Relaxed structures from a DFT study of one Pd atom on free-standing monolayer h-BN with a four-atom hole (one N and its three neighbours) whose 6 rim atoms each carry one H

They can include metastable forms and reference structures, such as a clean host or a free molecule. Learned potentials proposed many of the starting structures, and made any amorphous part.

A slab (B33H6N35Pd), relaxed in r2SCAN+rVV10:
75
Lattice="14.9964 0 0 -7.4982 12.9873 0 0 0 14" pbc="T T F"
H 1.266 1.36 5.253
H 13.716 1.277 5.614
N 1.257 2.31 5.585
N -1.258 2.26 5.836
B -0.003 2.952 5.818
B 2.514 2.919 5.931
N 3.748 2.171 6.104
N 2.511 4.35 6.128
N 0.004 4.362 6.109
B 5.003 2.89 6.219
B 12.503 2.891 6.211
B 1.258 5.069 6.166
N 5.016 0.002 6.29
N 7.51 0 6.325
B 3.768 0.733 6.296
B 6.262 0.724 6.282
N 6.257 2.168 6.287
N -2.493 4.333 6.319
N 5.008 4.333 6.286
B -1.247 5.061 6.262
B 3.758 5.058 6.273
N 1.256 6.503 6.291
B 0.004 7.218 6.339
B 8.757 0.72 6.405
N 8.761 2.163 6.418
B 7.509 2.886 6.377
B 10.018 2.877 6.443
N 7.507 4.329 6.44
B 11.257 5.048 6.449
B 6.256 5.05 6.43
N -1.245 6.498 6.359
N 3.754 6.494 6.391
B 2.504 7.216 6.376
N 0.004 8.658 6.374
B -1.244 9.379 6.402
B 1.252 9.378 6.409
N -1.236 10.821 6.369
N 1.252 10.82 6.412
H 7.95 11.279 6.387
B -2.479 11.545 6.394
B 0.009 11.544 6.357
N 11.277 2.149 6.454
N 10.009 4.324 6.461
B 8.756 5.049 6.509
N -3.74 6.489 6.525
B -2.493 7.212 6.458
B 4.998 7.207 6.547
N -2.49 8.653 6.47
N 2.497 8.653 6.455
N -3.711 10.811 6.52
B 2.492 11.538 6.543
N -4.922 12.972 6.535
N 2.499 12.982 6.526
N 6.251 6.489 6.571
N 8.752 6.491 6.622
B 10.008 7.208 6.628
B -3.735 9.371 6.562
B 3.736 9.365 6.626
N -6.191 10.808 6.646
B -4.941 11.548 6.639
B 11.241 0.715 6.688
B 7.497 7.214 6.694
N -4.984 8.647 6.694
N 4.983 8.639 6.703
N 3.719 10.804 6.708
H 1.74 0.488 6.778
B 8.754 9.359 6.822
N 7.484 8.653 6.877
B 6.208 9.344 7
B 4.916 11.505 7.09
N 4.889 12.94 7.105
H 13.215 0.454 7.386
N 6.084 10.728 7.378
H 6.867 11.162 7.862
Pd -5.971 10.907 8.747

A slab (B33H6N35Pd), relaxed in r2SCAN+rVV10:
75
Lattice="14.9964 0 0 -7.4982 12.9873 0 0 0 14" pbc="T T F"
H 1.288 1.373 5.722
H 13.684 1.302 5.962
N 1.249 2.287 6.15
N -1.301 2.289 6.164
B -0.034 2.952 6.336
B 2.511 2.91 6.547
B 12.479 2.904 6.603
N -0.007 4.375 6.585
N 3.748 2.16 6.666
N 2.504 4.347 6.697
B -1.257 5.07 6.724
B 1.251 5.071 6.695
H 7.972 11.289 6.747
B 3.769 0.713 6.775
B 6.264 0.719 6.794
N 6.254 2.163 6.818
B 5 2.883 6.774
N -2.505 4.342 6.757
N 5.001 4.328 6.848
B 3.752 5.054 6.835
N -1.248 6.502 6.844
N 1.254 6.503 6.824
B -2.475 11.536 6.839
N -2.477 12.98 6.766
N 0.014 12.985 6.842
B 8.758 0.719 6.909
N 8.757 2.163 6.912
N 11.268 2.153 6.875
B 7.504 2.884 6.89
B 10.011 2.88 6.902
N 7.501 4.327 6.946
N 10.001 4.326 6.917
B 11.248 5.052 6.899
N 3.752 6.493 6.94
B -2.496 7.212 6.924
B 0.003 7.22 6.854
B 2.503 7.215 6.922
N -2.487 8.649 6.931
N 0.007 8.658 6.898
B -1.241 9.376 6.895
B 1.254 9.378 6.947
N -6.174 10.783 6.919
N -3.708 10.796 6.89
N -1.231 10.817 6.863
N 1.255 10.82 6.947
B -4.949 11.508 6.904
B 0.013 11.542 6.875
N -4.921 12.928 6.91
B 6.25 5.048 6.957
B 8.75 5.049 6.978
N -3.746 6.491 6.976
B 10.002 7.209 7.05
N 2.499 8.653 7.002
B -3.734 9.362 6.958
N 2.503 12.985 7.019
B 11.249 0.722 7.128
N 6.249 6.49 7.075
N 8.748 6.492 7.062
B 4.998 7.209 7.068
B 7.497 7.218 7.139
N -4.989 8.647 7.065
B 3.74 9.369 7.149
B 8.753 9.368 7.094
B 2.497 11.541 7.058
H 1.725 0.41 7.213
N 4.989 8.644 7.206
N 3.726 10.809 7.214
N 7.494 8.664 7.265
B 6.226 9.357 7.432
B 4.938 11.52 7.532
N 4.915 12.955 7.511
H 13.261 0.472 7.737
N 6.115 10.746 7.795
H 6.926 11.212 8.169
Pd 0.77 2.013 8.278

A slab (B33H6N35Pd), relaxed in r2SCAN+rVV10:
75
Lattice="14.9964 0 0 -7.4982 12.9873 0 0 0 14" pbc="T T F"
H 1.29 1.348 5.604
N 1.284 2.307 5.907
H 13.698 1.243 6.046
B 0.04 2.914 6.3
B 2.531 2.901 6.308
N -1.237 2.199 6.368
N 3.756 2.143 6.511
N 0.016 4.342 6.533
N 2.523 4.328 6.538
B 1.27 5.048 6.582
B 3.764 0.703 6.701
B 6.263 0.695 6.733
N 6.262 2.14 6.74
B 5.01 2.862 6.651
N 5.017 4.306 6.721
B -1.235 5.033 6.713
B 3.768 5.033 6.702
N 1.264 6.479 6.72
N -2.483 12.962 6.715
B 7.514 2.857 6.842
B 12.512 2.856 6.77
N -2.481 4.301 6.809
N -1.238 6.47 6.795
N 3.763 6.469 6.832
B 0.011 7.192 6.776
B 2.512 7.189 6.819
N 0.008 8.631 6.822
B -1.241 9.352 6.84
N -1.236 10.794 6.813
H 7.96 11.268 6.818
B -2.48 11.517 6.808
B 0.01 11.516 6.823
N 0.012 12.959 6.795
B 8.758 0.689 6.891
N 8.766 2.133 6.902
B 10.024 2.846 6.939
N 7.514 4.3 6.894
N 10.018 4.293 6.938
B 6.263 5.023 6.873
B 11.266 5.018 6.917
B -2.487 7.185 6.888
N -2.487 8.625 6.89
N 2.502 8.624 6.915
B -3.734 9.344 6.942
B 1.255 9.349 6.871
N -3.716 10.784 6.888
N 1.252 10.79 6.888
B -4.957 11.505 6.925
N -4.93 12.932 6.912
N 11.282 2.115 6.975
B 8.764 5.019 6.959
N 6.26 6.463 7.007
N 8.759 6.464 7.038
N 11.262 6.461 6.958
B 5.007 7.182 6.989
B 10.012 7.182 7.031
N -6.176 10.768 6.966
B 2.492 11.506 7.03
N 2.497 12.95 7.022
H 1.713 0.439 7.119
B 7.506 7.19 7.105
N 10.012 8.623 7.053
B 3.741 9.334 7.091
B 8.757 9.346 7.105
B 11.24 0.676 7.199
N 4.992 8.612 7.151
N 3.719 10.769 7.19
N 7.499 8.635 7.256
B 6.224 9.319 7.421
B 4.919 11.468 7.565
N 4.884 12.896 7.599
N 6.098 10.694 7.828
H 13.22 0.415 7.905
H 6.895 11.156 8.235
Pd -0.484 2.043 8.396

A slab (B33H6N35Pd), relaxed in r2SCAN+rVV10:
75
Lattice="14.9964 0 0 -7.4982 12.9873 0 0 0 14" pbc="T T F"
Pd -5.946 11.522 5.603
H 13.133 0.375 5.777
H 6.989 11.221 6.094
N 4.835 12.904 6.18
N 6.133 10.75 6.404
B 4.914 11.495 6.44
B 11.204 0.712 6.585
N 11.248 2.158 6.751
B 6.226 9.377 6.805
N 3.709 10.805 6.815
H 1.256 1.246 6.884
B 10.001 2.887 6.9
B 12.493 2.893 6.902
B 2.476 11.541 6.912
N 2.477 12.986 6.853
B 8.743 0.727 7.013
N -1.24 2.236 7.042
N 8.748 2.171 6.997
N -2.502 4.34 6.951
N 9.998 4.335 6.967
B 8.749 5.062 7.046
B 11.246 5.061 6.973
N -3.75 6.505 7.045
N 4.986 8.656 6.982
N 7.493 8.694 7.028
B 3.733 9.374 6.973
N 1.257 2.234 7.09
B 0.007 2.924 7.079
B 7.502 2.894 7.13
N 7.501 4.339 7.11
N 0.003 4.359 7.114
B -1.252 5.063 7.061
N -1.251 6.503 7.111
N 6.251 6.506 7.102
N 8.747 6.51 7.066
B -2.499 7.223 7.113
B 4.996 7.221 7.113
B 7.497 7.239 7.065
B 9.999 7.229 7.086
N 2.493 8.658 7.113
B 1.247 9.381 7.129
N 1.242 10.824 7.086
N 7.504 0.006 7.167
H 13.759 1.242 7.192
B 1.256 5.062 7.194
B 6.252 5.06 7.162
N 1.252 6.502 7.187
N 3.751 6.5 7.207
B 0.001 7.219 7.16
B 2.5 7.22 7.179
N -4.993 8.67 7.193
N -2.494 8.661 7.204
N 0.001 8.66 7.177
B -1.244 9.382 7.223
B 8.75 9.39 7.231
B 0.004 11.549 7.18
B 6.263 0.728 7.297
N 6.258 2.173 7.279
B 2.512 2.89 7.3
B 5.004 2.889 7.35
N 2.506 4.338 7.287
N 5.004 4.335 7.263
B 3.754 5.058 7.269
B -3.736 9.383 7.287
N -1.235 10.824 7.277
B -2.471 11.545 7.415
N 5.029 0.003 7.46
N 3.754 2.163 7.489
N -3.71 10.812 7.466
N -6.191 10.798 7.634
B 3.798 0.723 7.691
B -4.934 11.546 7.699
H 7.945 11.224 7.953
N -4.838 12.928 8.091
H 1.833 0.425 8.397

A slab (B33H6N35Pd), relaxed in r2SCAN+rVV10:
75
Lattice="14.9964 0 0 -7.4982 12.9873 0 0 0 14" pbc="T T F"
Pd -5.36 12.649 5.724
H 13.171 0.392 5.83
N 4.865 12.91 6.206
H 7.038 11.248 6.265
N 6.179 10.767 6.492
B 4.947 11.504 6.472
B 11.216 0.714 6.572
N 11.251 2.159 6.737
N 9.981 -0.001 6.801
H 1.22 1.29 6.782
N 3.726 10.811 6.793
B 8.743 0.725 6.939
N 8.745 2.169 6.931
B 10 2.885 6.865
B 12.49 2.898 6.906
N -2.503 4.344 6.939
N 9.997 4.331 6.944
B 3.746 9.38 6.95
B 6.25 9.382 6.878
B 2.486 11.543 6.858
B 7.498 2.89 7.049
B -1.257 5.074 7.046
B 8.748 5.055 7.028
B 11.245 5.059 6.956
N -3.749 6.499 7.032
N 4.999 8.664 6.988
N 1.246 10.826 7.008
N 7.499 0.004 7.069
N -1.246 2.25 7.077
N 1.238 2.263 7.086
B -0.005 2.949 7.093
N 7.498 4.333 7.061
N -0.002 4.379 7.112
B 6.251 5.058 7.116
N -1.251 6.51 7.077
N 1.255 6.514 7.145
N 6.252 6.503 7.094
N 8.747 6.5 7.09
B -2.499 7.221 7.085
B 0.002 7.226 7.114
B 2.505 7.229 7.133
B 5.003 7.226 7.098
B 7.5 7.231 7.104
B 10 7.217 7.109
N 0.004 8.666 7.113
N 2.5 8.666 7.063
N 7.499 8.683 7.13
B 1.251 9.386 7.063
B 0.002 11.548 7.088
B 6.254 0.724 7.173
H 13.765 1.26 7.248
N 6.249 2.168 7.159
B 2.503 2.909 7.226
B 4.997 2.889 7.232
N 5.001 4.335 7.188
N 2.505 4.353 7.238
B 1.255 5.077 7.165
B 3.755 5.066 7.212
N 3.755 6.508 7.165
N -2.491 8.656 7.167
B -1.244 9.382 7.158
N -1.239 10.823 7.188
N 3.745 2.167 7.337
N -4.99 8.648 7.251
B -3.735 9.365 7.286
B -2.481 11.536 7.315
N -2.482 12.983 7.311
B 8.755 9.357 7.403
N -3.713 10.795 7.424
B 3.775 0.721 7.457
B -4.959 11.484 7.67
N -6.167 10.719 7.84
N -4.894 12.928 7.853
H 7.969 11.202 8.039
H 1.831 0.432 8.276
